Relaxed surfaces of TlAlS2 (C2/c)

Miller indices refer to the conventional cell with roughly a = 10.2 Å, b = 10.3 Å, c = 15.1 Å, beta = 100.0°. A slab's termination, or an adsorbate's site, needn't be the most stable one. Unless it was free, the lattice is the bulk crystal's, which may come from another functional.

A (001) slab (8 Al, 16 S and 8 Tl atoms), relaxed in r2SCAN+rVV10:
32
Lattice="7.2532 0 0 0.0019 7.2532 0 0 0 27.1826" pbc="T T F"
S 6.26 1.825 7.194
S 6.462 5.451 7.25
Tl 3.115 1.824 7.823
Tl 2.362 5.45 7.882
Al 6.348 0.033 8.527
Al 6.349 3.616 8.528
S 4.491 3.662 9.846
S 4.491 7.238 9.845
S 0.925 3.662 9.876
S 0.927 7.239 9.875
Al 0.917 1.823 11.169
Al 4.567 1.823 11.157
Tl 2.732 5.44 11.945
Tl 6.348 5.459 11.89
S 2.745 1.827 12.485
S 6.361 1.819 12.517
S 0.894 5.434 14.666
S 4.51 5.426 14.697
Tl 4.523 1.813 15.237
Tl 0.908 1.794 15.292
Al 2.688 5.43 16.025
Al 6.338 5.43 16.014
S 2.764 0.015 17.338
S 6.328 0.014 17.308
S 2.764 3.591 17.336
S 6.33 3.591 17.307
Al 0.906 3.637 18.655
Al 0.907 7.22 18.655
Tl 4.893 1.803 19.3
Tl 4.14 5.429 19.359
S 0.793 1.802 19.933
S 0.995 5.428 19.988

A (001) slab (16 Al, 32 S and 16 Tl atoms), relaxed in r2SCAN+rVV10 with the first 32 atoms held:
64
Lattice="7.2532 0 0 0.0019 7.2532 0 0 0 42.0906" pbc="T T F"
S 0.915 5.442 14.654
S 4.529 5.441 14.706
Tl 0.914 1.797 15.277
Tl 4.525 1.794 15.252
Al 2.701 5.433 16.025
Al 6.37 5.433 16.009
S 2.748 0.013 17.337
S 6.319 0.015 17.318
S 2.747 3.588 17.318
S 6.322 3.586 17.299
Al 0.902 3.635 18.612
Al 0.903 7.219 18.627
Tl 4.54 1.81 19.385
Tl 4.539 5.42 19.359
S 0.893 1.806 19.931
S 0.893 5.421 19.983
S 4.525 7.247 22.108
S 4.523 3.608 22.16
Tl 0.876 3.605 22.706
Tl 0.879 7.248 22.731
Al 4.514 1.78 23.479
Al 4.515 5.449 23.463
S 2.669 1.827 24.772
S 6.347 1.829 24.791
S 2.668 5.402 24.753
S 6.351 5.399 24.772
Al 2.717 7.235 26.066
Al 6.302 7.235 26.081
Tl 0.891 3.621 26.839
Tl 4.502 3.618 26.813
S 0.889 7.226 27.385
S 4.503 7.225 27.437
S 6.26 1.825 7.194
S 6.462 5.451 7.25
Tl 3.115 1.824 7.823
Tl 2.362 5.45 7.882
Al 6.348 0.033 8.527
Al 6.349 3.616 8.528
S 4.491 3.662 9.846
S 4.491 7.238 9.845
S 0.925 3.662 9.876
S 0.927 7.239 9.875
Al 0.917 1.823 11.169
Al 4.567 1.823 11.157
Tl 2.732 5.44 11.945
Tl 6.348 5.459 11.89
S 2.745 1.827 12.485
S 6.361 1.819 12.517
S 2.671 3.588 29.605
S 6.308 3.596 29.574
Tl 2.686 7.228 30.145
Tl 6.324 7.209 30.2
Al 0.849 3.591 30.933
Al 4.499 3.591 30.922
S 0.925 1.752 32.244
S 4.491 1.753 32.215
S 0.927 5.429 32.246
S 4.491 5.429 32.216
Al 6.32 1.798 33.563
Al 6.321 5.381 33.563
Tl 3.056 7.218 34.208
Tl 2.301 3.59 34.267
S 6.209 7.217 34.841
S 6.409 3.59 34.896
